Relaxed point defects in CaSGeCl (P-3m1)

Each is one defect in a periodic cell, named by the atoms that it adds and removes. Nearby atoms may have rearranged, and its site needn't be the most stable one. Unless it was free, the lattice is the bulk crystal's, which may come from another functional.

One interstitial S atom (Ca14Cl14Ge14S15, charge -4), relaxed in r2SCAN+rVV10:
57
Lattice="-8.2409 -7.1368 0 -10.3011 3.5684 0 0 0 -13.7961" pbc="T T T"
S -10.307 3.555 -13.787
Cl -10.681 -5.67 -12.256
Cl -12.36 -2.393 -12.257
Cl -8.24 -2.387 -12.253
Cl -4.149 -2.382 -12.285
Cl -16.068 -2.192 -12.275
Cl -6.239 1.13 -12.281
Cl -10.349 0.719 -12.243
Ca -10.303 3.559 -11.277
Ca -14.391 -3.638 -10.859
Ca -6.193 -3.589 -10.855
Ca -4.144 -0.005 -10.9
Ca -10.291 -3.504 -10.788
Ca -12.439 -0.04 -10.831
Ca -8.273 -0.034 -10.804
S -8.248 -4.853 -9.503
S -6.161 -1.21 -9.475
S -2.033 -1.154 -9.53
S -8.298 2.391 -9.498
S -12.333 -4.781 -9.414
S -14.467 -1.269 -9.403
S -10.382 -1.142 -9.357
Ge -2.117 -1.061 -7.29
Ge -12.369 -4.738 -7.183
Ge -8.219 -4.746 -7.235
Ge -14.404 -1.296 -7.168
Ge -6.103 -1.34 -7.229
Ge -8.177 2.279 -7.238
Ge -10.375 -1.022 -7.104
Ge -8.313 -2.315 -6.709
Ge -6.114 1.043 -6.656
Ge -4.045 -2.47 -6.64
Ge -10.328 -5.852 -6.522
Ge -16.487 -2.473 -6.546
Ge -12.349 -2.37 -6.531
Ge -10.392 1.372 -6.534
S -8.226 -2.404 -4.445
S -4.058 -2.326 -4.408
S -6.207 1.204 -4.417
S -10.247 -5.954 -4.282
S -16.52 -2.411 -4.285
S -12.358 -2.366 -4.297
S -10.326 1.309 -4.28
Ca -6.127 -3.529 -3.021
Ca -8.252 -0.047 -3.023
Ca -4.176 0.059 -2.971
Ca -14.417 -3.573 -2.941
Ca -10.267 -3.53 -2.936
Ca -12.365 0.026 -2.914
Ca -8.224 -7.108 -2.498
Cl -6.194 -1.186 -1.57
Cl -7.866 2.114 -1.552
Cl -12.327 -4.72 -1.529
Cl -8.175 -4.299 -1.544
Cl -2.492 -1.35 -1.528
Cl -14.419 -1.197 -1.537
Cl -10.302 -1.156 -1.529

One interstitial S atom (Ca14Cl14Ge14S15, charge +1, atomic moments summing to 0.6 μB), loosely relaxed in r2SCAN+rVV10:
57
Lattice="-8.2409 -7.1368 0 -10.3011 3.5684 0 0 0 -13.7961" pbc="T T T"
Cl -16.494 -2.267 -12.455
Cl -6.245 1.206 -12.46
Cl -10.368 -5.79 -12.431
Cl -8.266 -2.357 -12.364
Cl -12.336 -2.31 -12.398
Cl -4.125 -2.332 -12.41
Cl -10.32 1.185 -12.413
Ca -8.282 -7.044 -11.191
Ca -14.427 -3.505 -11.16
Ca -4.167 0.086 -11.103
Ca -6.179 -3.512 -11.021
Ca -12.393 0.045 -11.023
Ca -8.254 0.007 -11.017
Ca -10.327 -3.484 -10.943
S -2.094 -1.098 -9.665
S -8.252 2.464 -9.716
S -8.246 -4.737 -9.555
S -14.428 -1.176 -9.554
S -12.445 -4.691 -9.54
S -10.328 -1.058 -9.451
S -6.164 -1.136 -9.529
Ge -8.106 2.791 -7.574
Ge -2.197 -0.823 -7.504
Ge -8.236 -4.777 -7.335
Ge -12.567 -4.634 -7.313
Ge -10.239 -1.402 -7.269
Ge -6.156 -1.16 -7.304
Ge -14.322 -0.971 -7.346
S -10.29 2.545 -6.725
Ge -10.436 -5.675 -6.612
Ge -8.129 -2.465 -6.58
Ge -4.01 -2.214 -6.556
Ge -16.356 -2.093 -6.607
Ge -12.427 -2.29 -6.494
Ge -6.401 1.203 -6.523
Ge -9.467 0.557 -5.917
S -10.34 -5.981 -4.415
S -16.436 -2.418 -4.423
S -4.033 -2.427 -4.353
S -12.388 -2.367 -4.285
S -8.25 -2.33 -4.349
S -6.294 1.151 -4.301
S -10.328 0.887 -3.928
Ca -10.301 3.508 -2.988
Ca -14.436 -3.607 -2.854
Ca -10.299 -3.639 -2.889
Ca -6.192 -3.61 -2.938
Ca -4.127 -0.024 -2.909
Ca -12.423 -0.109 -2.566
Ca -8.215 -0.085 -2.498
Cl -8.224 -4.833 -1.571
Cl -12.382 -4.8 -1.512
Cl -2.058 -1.138 -1.487
Cl -14.559 -1.266 -1.428
Cl -6.053 -1.313 -1.441
Cl -8.255 2.452 -1.438
Cl -10.313 -1.418 -1.316

One interstitial S atom (Ca14Cl14Ge14S15, charge -1, atomic moments summing to 0.6 μB), loosely relaxed in r2SCAN+rVV10:
57
Lattice="-8.2409 -7.1368 0 -10.3011 3.5684 0 0 0 -13.7961" pbc="T T T"
Cl -5.992 1.114 -12.495
Cl -8.199 -2.415 -12.367
Cl -16.495 -2.334 -12.353
Cl -12.183 -2.29 -12.407
Cl -10.207 -5.95 -12.264
Cl -4.109 -2.38 -12.327
Cl -10.375 1.24 -12.349
Ca -14.26 -3.546 -11.202
Ca -8.196 0.023 -11.131
Ca -10.228 -3.55 -10.895
Ca -6.151 -3.563 -10.91
Ca -12.362 0.025 -10.899
Ca -4.058 -0.003 -10.917
Ca -18.465 -3.583 -10.79
S -7.937 2.4 -9.845
S -12.314 -4.725 -9.509
S -14.401 -1.249 -9.508
S -6.181 -1.153 -9.496
S -10.289 -1.129 -9.481
S -8.191 -4.719 -9.415
S -2.052 -1.214 -9.392
Ge -8.186 1.195 -7.94
Ge -12.294 -4.693 -7.264
Ge -14.371 -1.206 -7.267
Ge -8.17 -4.617 -7.17
Ge -6.221 -1.138 -7.235
Ge -10.338 -1.036 -7.232
Ge -2.427 -1.039 -7.187
S -9.542 2.834 -7.084
Ge -12.332 -2.314 -6.564
Ge -6.089 1.278 -6.602
Ge -10.243 -5.816 -6.528
Ge -4.301 -2.419 -6.541
Ge -16.462 -2.327 -6.466
Ge -8.301 -2.222 -6.543
Ge -10.906 1.218 -6.257
S -6.288 1.252 -4.356
S -10.332 -5.905 -4.286
S -4.155 -2.381 -4.294
S -12.396 -2.299 -4.311
S -8.274 -2.332 -4.296
S -16.537 -2.329 -4.224
S -10.426 1.188 -4.099
Ca -14.455 -3.539 -2.874
Ca -10.346 -3.514 -2.855
Ca -4.199 0.051 -2.915
Ca -8.307 -7.086 -2.752
Ca -6.228 -3.525 -2.814
Ca -8.275 0.022 -2.833
Ca -12.454 0.015 -2.69
Cl -12.403 -4.723 -1.477
Cl -8.304 -4.685 -1.416
Cl -14.507 -1.211 -1.384
Cl -10.313 -1.176 -1.402
Cl -6.207 -1.138 -1.45
Cl -2.199 -1.104 -1.405
Cl -8.252 2.398 -1.429

One interstitial S atom (Ca14Cl14Ge14S15, charge -3, atomic moments summing to 0.5 μB), relaxed in r2SCAN+rVV10:
57
Lattice="-8.2409 -7.1368 0 -10.3011 3.5684 0 0 0 -13.7961" pbc="T T T"
S -10.311 3.557 -13.791
Cl -10.67 -5.688 -12.271
Cl -12.364 -2.388 -12.279
Cl -8.234 -2.387 -12.276
Cl -4.15 -2.372 -12.296
Cl -16.083 -2.2 -12.274
Cl -10.351 0.741 -12.258
Cl -6.227 1.144 -12.294
Ca -10.307 3.556 -11.285
Ca -14.382 -3.63 -10.881
Ca -6.186 -3.58 -10.888
Ca -12.442 -0.038 -10.868
Ca -8.264 -0.025 -10.86
Ca -4.142 -0.003 -10.918
Ca -10.299 -3.508 -10.846
S -8.251 -4.833 -9.516
S -6.173 -1.201 -9.486
S -2.03 -1.166 -9.534
S -8.299 2.397 -9.513
S -12.324 -4.78 -9.426
S -14.464 -1.258 -9.416
S -10.361 -1.15 -9.399
Ge -8.234 -4.759 -7.272
Ge -6.146 -1.262 -7.252
Ge -2.082 -1.139 -7.301
Ge -8.223 2.343 -7.271
Ge -12.352 -4.765 -7.201
Ge -14.408 -1.255 -7.189
Ge -10.339 -1.112 -7.166
Ge -4.086 -2.421 -6.614
Ge -8.275 -2.345 -6.639
Ge -6.157 1.132 -6.62
Ge -10.303 -5.91 -6.513
Ge -16.491 -2.409 -6.52
Ge -12.351 -2.382 -6.526
Ge -10.346 1.286 -6.514
S -8.219 -2.407 -4.402
S -4.069 -2.325 -4.388
S -6.223 1.21 -4.39
S -10.25 -5.959 -4.28
S -16.522 -2.399 -4.279
S -12.355 -2.368 -4.299
S -10.315 1.28 -4.276
Ca -6.115 -3.529 -2.962
Ca -8.25 -0.049 -2.961
Ca -14.413 -3.567 -2.909
Ca -10.281 -3.543 -2.902
Ca -12.368 0.016 -2.891
Ca -4.178 0.058 -2.938
Ca -8.23 -7.112 -2.499
Cl -12.336 -4.723 -1.511
Cl -8.18 -4.321 -1.534
Cl -2.477 -1.353 -1.526
Cl -14.413 -1.201 -1.515
Cl -10.31 -1.168 -1.513
Cl -6.189 -1.183 -1.536
Cl -7.884 2.135 -1.54

One interstitial Cl atom (Ca14Cl15Ge14S14, charge +1), loosely relaxed in r2SCAN+rVV10:
57
Lattice="-8.2409 -7.1368 0 -10.3011 3.5684 0 0 0 -13.7961" pbc="T T T"
Cl -12.361 -2.369 -12.392
Cl -8.234 -2.388 -12.391
Cl -4.137 -2.371 -12.394
Cl -6.176 1.181 -12.388
Cl -10.281 -5.982 -12.338
Cl -16.53 -2.399 -12.346
Cl -10.296 1.224 -12.333
Ca -10.308 -3.573 -11.05
Ca -14.426 -3.559 -11.046
Ca -6.174 -3.576 -11.013
Ca -12.376 0.011 -11.029
Ca -8.229 -0.011 -11.021
Ca -4.13 -0.011 -11.001
Ca -10.306 3.561 -10.884
S -12.38 -4.741 -9.528
S -8.256 -4.688 -9.508
S -14.399 -1.19 -9.528
S -10.305 -1.203 -9.533
S -6.19 -1.206 -9.492
S -2.126 -1.229 -9.481
S -8.171 2.338 -9.497
Ge -8.119 -4.679 -7.298
Ge -12.455 -4.641 -7.329
Ge -10.278 -1.286 -7.339
Ge -6.194 -1.244 -7.284
Ge -2.342 -1.223 -7.268
Ge -14.272 -1.147 -7.318
Ge -8.085 2.334 -7.285
Cl -8.256 -7.111 -6.866
Ge -10.481 -5.906 -6.512
Ge -4.25 -2.433 -6.485
Ge -16.19 -2.341 -6.545
Ge -12.322 -2.316 -6.516
Ge -8.253 -2.27 -6.462
Ge -10.382 1.124 -6.513
Ge -6.094 1.087 -6.478
S -10.388 -5.897 -4.304
S -12.35 -2.36 -4.308
S -8.238 -2.359 -4.27
S -4.139 -2.372 -4.275
S -16.409 -2.332 -4.33
S -10.289 1.115 -4.299
S -6.165 1.175 -4.277
Ca -8.235 -7.126 -2.935
Ca -14.415 -3.553 -2.808
Ca -10.315 -3.551 -2.777
Ca -6.165 -3.578 -2.778
Ca -12.367 0.01 -2.788
Ca -8.237 0.013 -2.751
Ca -4.122 -0.005 -2.752
Cl -8.246 -4.793 -1.476
Cl -2.01 -1.162 -1.461
Cl -8.264 2.423 -1.468
Cl -12.371 -4.743 -1.415
Cl -14.406 -1.195 -1.41
Cl -10.307 -1.177 -1.407
Cl -6.184 -1.197 -1.412

One interstitial Cl atom (Ca14Cl15Ge14S14, charge +3), loosely relaxed in r2SCAN+rVV10:
57
Lattice="-8.2409 -7.1368 0 -10.3011 3.5684 0 0 0 -13.7961" pbc="T T T"
Cl -16.523 -2.351 -12.399
Cl -12.375 -2.374 -12.387
Cl -4.145 -2.352 -12.391
Cl -10.309 1.209 -12.397
Cl -6.207 1.182 -12.389
Cl -10.412 -5.94 -12.224
Cl -8.295 -2.301 -12.222
Ca -14.442 -3.553 -11.065
Ca -12.376 0.017 -11.072
Ca -10.362 -3.551 -10.955
Ca -6.184 -3.55 -11.006
Ca -4.196 -0.016 -10.962
Ca -0.018 0.002 -11.027
Ca -8.269 0.068 -10.984
S -12.434 -4.759 -9.466
S -8.26 -4.766 -9.507
S -14.417 -1.185 -9.52
S -10.346 -1.187 -9.511
S -6.235 -1.196 -9.466
S -2.063 -1.198 -9.52
S -8.246 2.407 -9.496
Ge -12.37 -4.72 -7.277
Ge -8.23 -4.734 -7.316
Ge -14.401 -1.155 -7.327
Ge -10.3 -1.184 -7.327
Ge -6.16 -1.165 -7.275
Ge -2.03 -1.157 -7.333
Ge -8.214 2.394 -7.303
Ge -16.482 -2.386 -6.561
Ge -10.31 1.147 -6.561
Ge -10.326 -5.944 -6.534
Ge -12.391 -2.373 -6.485
Ge -8.258 -2.388 -6.523
Ge -4.09 -2.367 -6.544
Ge -6.19 1.171 -6.464
S -10.27 0.899 -4.369
S -10.273 -5.924 -4.324
S -16.439 -2.393 -4.341
S -8.228 -2.441 -4.311
S -12.425 -2.339 -4.281
S -3.862 -2.231 -4.345
S -6.185 1.182 -4.258
Ca -5.923 -3.498 -3.155
Ca -10.233 3.305 -3.193
Ca -10.367 -3.537 -2.851
Ca -14.443 -3.581 -2.717
Ca -8.202 -0.083 -2.735
Ca -12.328 -0.012 -2.676
Ca -4.101 0.055 -2.749
Cl -14.467 -1.146 -1.458
Cl -8.315 2.349 -1.491
Cl -12.346 -4.729 -1.4
Cl -6.139 -1.355 -1.447
Cl -10.281 -1.234 -1.388
Cl -1.934 -1.042 -1.439
Cl -8.817 -5.659 -1.113
Cl -7.774 -3.88 -1.104

One interstitial Cl atom (Ca14Cl15Ge14S14, charge -1), relaxed in r2SCAN+rVV10:
57
Lattice="-8.2409 -7.1368 0 -10.3011 3.5684 0 0 0 -13.7961" pbc="T T T"
Cl -14.421 -1.193 -12.6
Cl -11.87 -2.684 -12.357
Cl -16.995 -2.645 -12.354
Cl -4.108 -1.805 -12.357
Cl -10.332 1.127 -12.35
Cl -6.223 1.248 -12.35
Cl -8.174 -2.374 -12.349
Cl -10.304 -5.948 -12.197
Ca -6.045 -3.612 -11.169
Ca -14.454 -3.43 -11.167
Ca -12.465 -0.098 -11.172
Ca -8.242 0 -10.977
Ca -10.07 -3.625 -10.773
Ca -4.189 0.227 -10.776
Ca -10.465 3.396 -10.774
S -14.419 -1.189 -9.455
S -6.219 -1.243 -9.503
S -10.329 -1.131 -9.501
S -8.176 2.373 -9.499
S -8.031 -4.863 -9.437
S -12.375 -4.526 -9.437
S -2.256 -1.318 -9.44
Ge -10.316 -1.196 -7.286
Ge -6.193 -1.213 -7.287
Ge -8.239 2.368 -7.283
Ge -12.376 -4.751 -7.233
Ge -8.229 -4.774 -7.231
Ge -14.429 -1.203 -7.248
Ge -2.081 -1.216 -7.233
Ge -8.247 -2.361 -6.553
Ge -10.289 1.202 -6.556
Ge -6.178 1.189 -6.553
Ge -10.298 -5.936 -6.528
Ge -16.473 -2.373 -6.523
Ge -12.354 -2.363 -6.523
Ge -4.124 -2.368 -6.522
S -10.299 -5.943 -4.286
S -16.495 -2.408 -4.298
S -12.322 -2.371 -4.297
S -8.295 -2.361 -4.317
S -4.145 -2.342 -4.296
S -6.161 1.14 -4.318
S -10.261 1.238 -4.321
Ca -14.408 -3.611 -2.911
Ca -6.226 -3.552 -2.911
Ca -12.325 0.039 -2.916
Ca -8.23 -7.12 -2.798
Ca -10.313 -3.564 -2.797
Ca -8.239 0.005 -2.844
Ca -4.112 -0.008 -2.796
Cl -14.417 -1.184 -1.765
Cl -12.383 -4.768 -1.452
Cl -8.238 -4.727 -1.451
Cl -10.303 -1.152 -1.472
Cl -6.205 -1.205 -1.47
Cl -2.032 -1.199 -1.452
Cl -8.208 2.371 -1.469

Ca in place of one Ge atom (Ca15Cl14Ge13S14, charge +2), loosely relaxed in r2SCAN+rVV10:
56
Lattice="-8.2409 -7.1368 0 -10.3011 3.5684 0 0 0 -13.7961" pbc="T T T"
Cl -12.439 -2.271 -12.495
Cl -10.248 1.1 -12.511
Cl -10.192 -5.871 -12.418
Cl -4.157 -2.364 -12.377
Cl -6.127 1.207 -12.439
Cl -8.132 -2.566 -12.264
Cl -16.487 -2.252 -12.27
Ca -10.433 -3.455 -11.196
Ca -10.253 3.432 -11.219
Ca -8.168 -0.042 -11.111
Ca -4.056 0.049 -11.055
Ca -14.367 -3.582 -11.017
Ca -12.337 0.083 -11.042
Ca -6.043 -3.525 -10.798
S -10.268 -1.181 -9.63
S -6.1 -1.078 -9.554
S -1.971 -1.062 -9.563
S -8.246 2.357 -9.643
S -12.209 -4.75 -9.533
S -14.259 -1.226 -9.529
S -7.433 -4.309 -7.955
Ge -10.123 -1.164 -7.416
Ge -8.275 2.48 -7.426
Ge -12.197 -4.635 -7.289
Ge -14.139 -1.105 -7.312
Ge -1.888 -1.12 -7.317
Ge -5.897 -0.928 -7.34
Ge -16.233 -2.257 -6.811
Ge -7.926 -2.159 -6.785
Ge -6.142 1.487 -6.671
Ge -12.145 -2.299 -6.563
Ge -3.96 -2.317 -6.626
Ge -10.211 1.198 -6.61
Ca -8.935 -5.1 -5.888
Ge -3.389 0.436 -5.889
S -8.358 -2.623 -4.602
S -16.811 -2.359 -4.616
S -4.117 -2.368 -4.37
S -10.349 1.174 -4.386
S -6.174 1.191 -4.423
S -12.333 -2.444 -4.344
S -10.465 -6.047 -3.985
Ca -14.535 -3.564 -3.002
Ca -6.212 -3.611 -2.997
Ca -8.278 -0.068 -3.048
Ca -12.409 -0.064 -2.888
Ca -10.387 3.409 -2.678
Ca -10.433 -3.599 -2.615
Ca -4.28 -0.079 -2.561
Cl -14.536 -1.24 -1.574
Cl -8.201 -4.801 -1.528
Cl -6.418 -1.335 -1.507
Cl -10.261 -1.158 -1.502
Cl -8.215 2.286 -1.547
Cl -12.589 -4.704 -1.408
Cl -2.145 -1.346 -1.355

Ca in place of one Ge atom (Ca15Cl14Ge13S14, charge +4), relaxed in r2SCAN+rVV10:
56
Lattice="-8.2409 -7.1368 0 -10.3011 3.5684 0 0 0 -13.7961" pbc="T T T"
Cl -12.528 -2.333 -12.501
Cl -4.051 -2.312 -12.49
Cl -10.301 1.041 -12.491
Cl -10.207 -5.901 -12.375
Cl -8.255 -2.507 -12.379
Cl -16.615 -2.324 -12.367
Cl -6.205 1.18 -12.419
Ca -10.497 -3.476 -11.238
Ca -6.044 -3.484 -11.189
Ca -10.319 3.357 -11.202
Ca -14.507 -3.586 -11.07
Ca -8.229 -0.058 -11.065
Ca -12.389 -0.01 -11.055
Ca -4.116 0.042 -11.083
S -12.373 -4.713 -9.597
S -14.479 -1.191 -9.573
S -10.319 -1.242 -9.583
S -6.15 -1.221 -9.583
S -2.056 -1.181 -9.582
S -8.302 2.342 -9.577
Ge -12.375 -4.708 -7.395
Ge -1.975 -1.273 -7.381
Ge -10.379 -1.216 -7.379
Ge -6.1 -1.178 -7.382
Ge -14.398 -1.116 -7.372
Ge -8.217 2.299 -7.374
S -8.219 -4.793 -7.333
Ge -10.363 -6.005 -6.687
Ge -8.223 -2.214 -6.657
Ge -16.355 -2.438 -6.642
Ge -12.389 -2.358 -6.564
Ge -10.228 1.168 -6.559
Ge -6.118 1.203 -6.561
Ge -4.07 -2.315 -6.549
Ca -8.241 -4.744 -4.667
S -10.454 -6.023 -4.422
S -16.343 -2.475 -4.38
S -8.229 -2.187 -4.39
S -12.4 -2.37 -4.346
S -4.102 -2.342 -4.338
S -10.282 1.159 -4.344
S -6.17 1.197 -4.345
Ca -12.359 0.005 -2.866
Ca -14.352 -3.622 -2.764
Ca -4.187 -0.009 -2.77
Ca -8.211 0.097 -2.768
Ca -10.509 -3.397 -2.643
Ca -5.946 -3.45 -2.632
Ca -10.319 3.311 -2.639
Cl -8.245 -4.754 -1.83
Cl -12.352 -4.813 -1.358
Cl -14.334 -1.242 -1.414
Cl -2.151 -1.228 -1.411
Cl -10.285 -1.072 -1.412
Cl -6.219 -1.131 -1.364
Cl -8.172 2.415 -1.354

Ca in place of one Ge atom (Ca15Cl14Ge13S14, charge -2), loosely relaxed in r2SCAN+rVV10:
56
Lattice="-8.2409 -7.1368 0 -10.3011 3.5684 0 0 0 -13.7961" pbc="T T T"
Cl -10.337 -5.982 -12.408
Cl -16.437 -2.396 -12.411
Cl -8.26 -2.337 -12.401
Cl -6.186 1.184 -12.38
Cl -12.289 -2.425 -12.347
Cl -4.196 -2.418 -12.348
Cl -10.293 1.261 -12.348
Ca -14.406 -3.564 -10.978
Ca -12.361 -0.003 -11.021
Ca -8.251 0.005 -10.966
Ca -4.127 -0.018 -10.976
Ca -8.236 -7.013 -10.871
Ca -10.193 -3.642 -10.859
Ca -6.296 -3.632 -10.868
S -12.394 -4.773 -9.514
S -8.237 -4.767 -9.463
S -14.382 -1.188 -9.525
S -10.325 -1.158 -9.516
S -6.174 -1.166 -9.508
S -2.08 -1.23 -9.529
S -8.215 2.358 -9.513
Ge -12.37 -4.801 -7.262
Ge -14.365 -1.314 -7.274
Ge -6.2 -1.186 -7.253
Ge -2.204 -1.167 -7.281
Ge -10.245 -1.078 -7.265
Ge -8.223 2.376 -7.261
Ge -10.25 -5.902 -6.76
Ge -8.255 -2.421 -6.751
Ge -16.52 -2.342 -6.759
Ge -4.168 -2.468 -6.604
Ge -12.247 -2.373 -6.598
Ge -6.179 1.186 -6.558
Ge -10.366 1.312 -6.605
Ca -8.248 -4.776 -5.26
S -12.327 -2.408 -4.325
S -4.153 -2.383 -4.331
S -10.287 1.246 -4.331
S -6.175 1.197 -4.302
S -10.366 -5.973 -4.218
S -16.421 -2.402 -4.228
S -8.232 -2.319 -4.238
Ca -12.353 0.003 -2.963
Ca -8.241 0.015 -2.86
Ca -14.409 -3.566 -2.849
Ca -4.129 -0.01 -2.84
Ca -10.363 -3.518 -2.697
Ca -6.092 -3.538 -2.706
Ca -10.319 3.49 -2.688
Cl -8.231 -4.748 -1.457
Cl -12.413 -4.765 -1.393
Cl -2.113 -1.285 -1.41
Cl -14.302 -1.189 -1.418
Cl -10.338 -1.09 -1.424
Cl -6.172 -1.141 -1.396
Cl -8.201 2.343 -1.399

Ca in place of one Ge atom (Ca15Cl14Ge13S14, charge -4), loosely relaxed in r2SCAN+rVV10:
56
Lattice="-8.2409 -7.1368 0 -10.3011 3.5684 0 0 0 -13.7961" pbc="T T T"
Cl -10.407 -5.989 -12.268
Cl -12.294 -2.452 -12.275
Cl -16.515 -2.357 -12.259
Cl -10.341 1.227 -12.296
Cl -6.238 1.167 -12.317
Cl -4.236 -2.487 -12.246
Cl -8.235 -2.425 -12.227
Ca -14.443 -3.589 -10.886
Ca -12.382 -0.032 -10.892
Ca -8.316 -7.076 -10.763
Ca -4.216 -0.083 -10.828
Ca -8.29 -0.001 -10.845
Ca -10.248 -3.656 -10.702
Ca -6.272 -3.67 -10.582
S -12.443 -4.817 -9.427
S -14.321 -1.281 -9.406
S -2.145 -1.275 -9.43
S -10.333 -1.183 -9.419
S -6.294 -1.192 -9.404
S -8.285 2.397 -9.448
S -8.319 -4.842 -9.273
Ge -13.702 -1.569 -7.178
Ge -9.801 -1.013 -7.194
Ge -5.633 -0.779 -7.182
Ge -8.562 2.889 -7.21
Ge -12.655 -4.792 -7.146
Ge -2.342 -1.505 -7.144
Ge -10.753 -6.235 -6.737
Ge -7.635 -2.14 -6.728
Ge -16.068 -1.856 -6.73
Ge -4.29 -2.871 -6.634
Ge -10.389 1.347 -6.607
Ge -6.665 1.463 -6.622
Ge -11.597 -2.616 -6.502
Ca -8.439 -4.812 -6.348
S -10.267 -5.897 -4.387
S -16.566 -2.289 -4.383
S -6.265 1.238 -4.363
S -12.322 -2.37 -4.323
S -8.257 -2.44 -4.348
S -4.125 -2.418 -4.34
S -10.301 1.215 -4.324
Ca -4.125 0.031 -3.088
Ca -14.491 -3.527 -3.017
Ca -8.246 -0.041 -2.959
Ca -8.258 -7.118 -2.917
Ca -10.315 -3.564 -2.861
Ca -6.179 -3.537 -2.881
Ca -12.374 0.02 -2.939
Cl -12.439 -4.769 -1.537
Cl -14.396 -1.22 -1.473
Cl -10.299 -1.151 -1.457
Cl -2.112 -1.161 -1.51
Cl -6.136 -1.123 -1.507
Cl -8.262 2.389 -1.502
Cl -8.255 -4.763 -1.445

Ca in place of one Ge atom (Ca15Cl14Ge13S14, charge +1, atomic moments summing to 0.6 μB), loosely relaxed in r2SCAN+rVV10:
56
Lattice="-8.2409 -7.1368 0 -10.3011 3.5684 0 0 0 -13.7961" pbc="T T T"
Cl -12.349 -2.307 -12.485
Cl -6.077 1.182 -12.459
Cl -4.165 -2.405 -12.37
Cl -10.183 1.322 -12.402
Cl -10.086 -5.905 -12.271
Cl -8.108 -2.603 -12.258
Cl -16.46 -2.331 -12.261
Ca -10.375 -3.475 -11.096
Ca -8.143 -0.071 -11.143
Ca -12.264 0.109 -11.11
Ca -14.331 -3.597 -11.035
Ca -4.042 0.005 -11.044
Ca -18.391 -3.558 -10.784
Ca -6.046 -3.634 -10.737
S -14.141 -1.222 -9.573
S -10.244 -1.149 -9.604
S -8.082 2.206 -9.602
S -12.212 -4.775 -9.53
S -6.099 -1.157 -9.54
S -2.017 -1.135 -9.527
S -7.511 -5.165 -8.482
Ge -14.269 -1.169 -7.354
Ge -10.273 -1.063 -7.372
Ge -8.215 2.276 -7.385
Ge -12.255 -4.631 -7.289
Ge -2.038 -1.166 -7.299
Ge -6.039 -1.052 -7.31
Ge -16.28 -2.478 -7.007
Ge -8.167 -2.086 -6.695
Ge -4.082 -2.388 -6.603
Ge -12.258 -2.278 -6.565
Ge -10.309 1.269 -6.585
Ge -6.118 1.328 -6.628
Ca -8.854 -4.866 -6.086
Ge -3.309 0.51 -5.927
S -16.836 -2.264 -4.773
S -8.412 -2.446 -4.439
S -10.351 1.203 -4.356
S -6.208 1.224 -4.378
S -12.35 -2.377 -4.334
S -4.113 -2.367 -4.348
S -10.343 -5.909 -4.091
Ca -14.542 -3.505 -3.034
Ca -6.246 -3.548 -3.025
Ca -8.277 -0.006 -2.963
Ca -12.415 -0.005 -2.845
Ca -10.353 3.499 -2.757
Ca -4.222 0.004 -2.703
Ca -10.397 -3.513 -2.646
Cl -14.572 -1.201 -1.577
Cl -8.197 -4.758 -1.515
Cl -12.56 -4.664 -1.454
Cl -6.319 -1.256 -1.505
Cl -8.213 2.389 -1.534
Cl -2.127 -1.235 -1.383
Cl -10.29 -1.085 -1.42

Ca in place of one Ge atom (Ca15Cl14Ge13S14, charge +3, atomic moments summing to 0.6 μB), loosely relaxed in r2SCAN+rVV10:
56
Lattice="-8.2409 -7.1368 0 -10.3011 3.5684 0 0 0 -13.7961" pbc="T T T"
Cl -12.491 -2.319 -12.492
Cl -4.022 -2.289 -12.488
Cl -8.239 -2.482 -12.375
Cl -10.274 1.196 -12.409
Cl -6.159 1.206 -12.418
Cl -10.147 -5.896 -12.276
Cl -16.637 -2.325 -12.281
Ca -10.468 -3.452 -11.192
Ca -6.014 -3.456 -11.18
Ca -14.476 -3.559 -11.052
Ca -12.346 0.015 -11.058
Ca -8.205 -0.025 -11.073
Ca -4.096 0.059 -11.045
Ca -10.295 3.433 -10.927
S -12.351 -4.696 -9.578
S -14.442 -1.166 -9.574
S -10.286 -1.203 -9.575
S -6.146 -1.203 -9.568
S -2.105 -1.218 -9.537
S -8.2 2.309 -9.538
S -8.235 -5.49 -7.574
Ge -12.296 -4.767 -7.366
Ge -14.53 -1.297 -7.365
Ge -10.466 -1.186 -7.362
Ge -6.164 -1.226 -7.351
Ge -2.141 -1.421 -7.335
Ge -8.18 2.067 -7.336
Ge -10.36 -6.198 -6.685
Ge -16.436 -2.72 -6.682
Ge -12.44 -2.408 -6.584
Ge -8.327 -2.104 -6.606
Ge -10.321 1.146 -6.56
Ge -4.215 -2.501 -6.547
Ge -6.038 1.106 -6.544
Ca -8.208 -4.576 -5.03
S -10.344 -5.948 -4.424
S -16.416 -2.434 -4.424
S -12.389 -2.314 -4.361
S -4.112 -2.31 -4.334
S -8.228 -2.078 -4.303
S -10.279 1.185 -4.34
S -6.151 1.231 -4.328
Ca -12.369 0.056 -2.865
Ca -14.363 -3.553 -2.819
Ca -4.132 0.055 -2.807
Ca -10.309 3.43 -2.755
Ca -6.009 -3.374 -2.665
Ca -10.438 -3.332 -2.714
Ca -8.21 0.169 -2.721
Cl -8.238 -4.695 -1.861
Cl -12.321 -4.729 -1.418
Cl -14.384 -1.188 -1.443
Cl -2.103 -1.162 -1.441
Cl -6.167 -1.055 -1.361
Cl -10.309 -1.023 -1.388
Cl -8.187 2.519 -1.379
